Relaxed surfaces of CdZnS2 (P-4m2)

Miller indices refer to the conventional cell with roughly a = 4.0 Å, c = 5.7 Å. A slab's termination, or an adsorbate's site, needn't be the most stable one. Unless it was free, the lattice is the bulk crystal's, which may come from another functional.

A (112) slab (5 Cd, 10 S and 5 Zn atoms), relaxed in r2SCAN:
20
Lattice="5.5937 0 0 0 7.9897 0 0 0 22.5754" pbc="T T F"
S 4.327 1.966 7.081
S 4.082 6.214 7.269
Cd 5.314 4.132 7.674
Zn 5.303 0.054 7.775
S 1.493 0.014 9.203
Cd 2.914 2.117 9.168
Zn 2.893 6.102 9.26
S 1.503 4.211 9.406
S 4.256 6.04 11.21
Cd 0.072 0.157 11.288
Zn 0.086 4.152 11.288
S 4.256 2.264 11.365
S 1.503 4.093 13.169
Zn 2.893 2.202 13.315
S 1.493 0.3 13.372
Cd 2.914 6.188 13.408
Zn 5.303 0.26 14.8
Cd 5.314 4.172 14.902
S 4.082 2.091 15.306
S 4.327 6.338 15.495

A (112) slab with CO added as an adsorbate (1 C, 10 Cd, 1 O, 20 S and 10 Zn atoms), relaxed in r2SCAN with the first 22 atoms held:
42
Lattice="5.5937 7.9897 0 -5.5937 7.9897 0 0 0 22.5754" pbc="T T F"
S -1.267 1.966 5.831
S -1.267 9.956 5.831
S -1.512 6.214 6.019
S 4.082 6.214 6.019
Cd -0.28 4.132 6.424
Cd -0.28 12.122 6.424
Zn -0.291 8.044 6.525
Zn 5.303 8.044 6.525
Cd -2.68 10.106 7.918
Cd 2.914 10.106 7.918
Zn -2.701 6.102 8.01
Zn 2.893 6.102 8.01
S -4.101 8.004 7.953
S 1.493 8.004 7.953
S 1.503 4.211 8.156
S 1.503 12.201 8.156
Cd 0.072 0.157 10.038
Zn 0.086 4.152 10.038
S -1.338 6.04 9.96
Cd 0.072 8.147 10.038
Zn 0.086 12.142 10.038
S -1.338 14.03 9.96
S -1.338 2.265 10.116
S -1.335 10.255 10.115
S 1.506 4.111 11.923
S 1.504 12.068 11.925
Zn -2.714 10.191 12.049
Cd -2.699 6.19 12.137
S -4.102 8.295 12.097
S 1.488 8.288 12.132
Zn 2.912 10.175 12.075
Cd 2.94 6.207 12.168
Zn -0.304 8.248 13.542
Cd -0.295 4.184 13.638
Cd -0.283 12.157 13.652
Zn -0.107 0.283 13.773
S -1.53 10.077 14.055
S 4.1 10.079 14.061
S -1.297 6.346 14.243
S 4.344 6.336 14.253
C -4.456 8.363 15.605
O -4.023 8.322 16.64

A (112) slab with CO added as an adsorbate (1 C, 10 Cd, 1 O, 20 S and 10 Zn atoms), relaxed in r2SCAN with the first 22 atoms held:
42
Lattice="5.5937 7.9897 0 -5.5937 7.9897 0 0 0 22.5754" pbc="T T F"
S -1.267 1.966 5.831
S -1.267 9.956 5.831
S -1.512 6.214 6.019
S 4.082 6.214 6.019
Cd -0.28 4.132 6.424
Cd -0.28 12.122 6.424
Zn -0.291 8.044 6.525
Zn 5.303 8.044 6.525
Cd -2.68 10.106 7.918
Cd 2.914 10.106 7.918
Zn -2.701 6.102 8.01
Zn 2.893 6.102 8.01
S -4.101 8.004 7.953
S 1.493 8.004 7.953
S 1.503 4.211 8.156
S 1.503 12.201 8.156
Cd 0.072 0.157 10.038
Zn 0.086 4.152 10.038
S -1.338 6.04 9.96
Cd 0.072 8.147 10.038
Zn 0.086 12.142 10.038
S -1.338 14.03 9.96
S -1.337 2.262 10.114
S -1.338 10.252 10.117
S 1.492 4.089 11.912
S 1.507 12.083 11.916
Cd 2.893 6.187 12.139
S -4.101 8.273 12.13
S 1.49 8.302 12.129
Zn -2.719 10.19 12.054
Zn 2.909 10.203 12.07
Cd -2.655 6.171 12.169
Zn 5.288 8.248 13.543
Zn -0.298 8.246 13.554
Cd -0.281 12.16 13.627
Cd -0.137 4.152 13.812
S -1.523 10.085 14.052
S 4.092 10.089 14.056
S -1.25 6.328 14.25
S 4.31 6.328 14.235
C 1.494 4.055 15.791
O 2.047 4.087 16.767
